Relaxed crystal structures

Fe2ScOsO8 (Cmmm), relaxed in r2SCAN+U:
{"group": "Cmmm", "cell": {"a": 6.519, "b": 6.558, "c": 6.152}, "sites": [["Fe", "4k", 0, 0, 0.2391], ["Sc", "2b", 0.5, 0, 0], ["Os", "2c", 0.5, 0, 0.5], ["O", "4g", 0.1908, 0, 0], ["O", "4h", 0.2153, 0, 0.5], ["O", "8n", 0, 0.3029, 0.2744]]}

Fe3ScO6 (P-1), relaxed in r2SCAN+U:
{"group": "P-1", "cell": {"a": 6.577, "b": 6.263, "c": 5.961, "alpha": 90.06, "beta": 103.16, "gamma": 76.35}, "sites": [["Fe", "2i", 0.1799, 0.9544, 0.7897], ["Fe", "2i", 0.1778, 0.4556, 0.7896], ["Fe", "2i", 0.6819, 0.8303, 0.6873], ["Sc", "2i", 0.6838, 0.3282, 0.6883], ["O", "2i", 0.3164, 0.932, 0.1012], ["O", "2i", 0.3221, 0.4088, 0.1003], ["O", "2i", 0.3506, 0.9175, 0.5687], ["O", "2i", 0.3425, 0.4087, 0.562], ["O", "2i", 1.0115, 0.7451, 0.7467], ["O", "2i", 0.0112, 0.2455, 0.7394]]}

Fe3OsO8 (P-3m1), relaxed in r2SCAN+U:
{"group": "P-3m1", "cell": {"a": 5.848, "c": 4.333}, "sites": [["Fe", "3e", 0.5, 0, 0], ["Os", "1b", 0, 0, 0.5], ["O", "6i", 0.1535, 0.8465, 0.2536], ["O", "2d", "1/3", "2/3", 0.7945]]}

Fe3OsO8 (Cmmm), relaxed in r2SCAN+U:
{"group": "Cmmm", "cell": {"a": 6.363, "b": 6.538, "c": 6.094}, "sites": [["Fe", "4k", 0, 0, 0.2379], ["Fe", "2b", 0.5, 0, 0], ["Os", "2c", 0.5, 0, 0.5], ["O", "4g", 0.2015, 0, 0], ["O", "4h", 0.2088, 0, 0.5], ["O", "8n", 0, 0.3069, 0.2685]]}

Fe2O3 (C2), relaxed in r2SCAN+U:
{"group": "C2", "cell": {"a": 8.409, "b": 8.424, "c": 6.451, "beta": 107.17}, "sites": [["Fe", "2a", 0, 0, 0], ["Fe", "4c", 0.0856, 0.2732, 0.3069], ["Fe", "4c", 0.8348, 0.5243, 0.319], ["Fe", "4c", 0.1826, 0.6478, 0.1722], ["Fe", "2b", 0, 0.8869, 0.5], ["O", "2a", 0, 0.2412, 0], ["O", "2a", 0, 0.7682, 0], ["O", "4c", 0.2586, 0.5188, 0.9919], ["O", "4c", 0.0808, 0.5114, 0.336], ["O", "4c", 0.3513, 0.7807, 0.3473], ["O", "4c", 0.3273, 0.2549, 0.3541], ["O", "4c", 0.0906, 0.0232, 0.3277]]}

Fe2O3 (P-1), relaxed in r2SCAN+U:
{"group": "P-1", "cell": {"a": 5.971, "b": 5.999, "c": 6.436, "alpha": 78.2, "beta": 76.75, "gamma": 90.18}, "sites": [["Fe", "1a", 0, 0, 0], ["Fe", "1c", 0, 0.5, 0], ["Fe", "2i", 0.1558, 0.1995, 0.3628], ["Fe", "2i", 0.659, 0.1913, 0.3389], ["Fe", "2i", 0.4606, 0.7127, 0.1698], ["O", "2i", 0.2369, 0.7552, 0.9984], ["O", "2i", 0.7681, 0.7545, 0.9949], ["O", "2i", 0.4211, 0.408, 0.3188], ["O", "2i", 0.4169, 0.9381, 0.3402], ["O", "2i", 0.9186, 0.9585, 0.3286], ["O", "2i", 0.9177, 0.4025, 0.317]]}
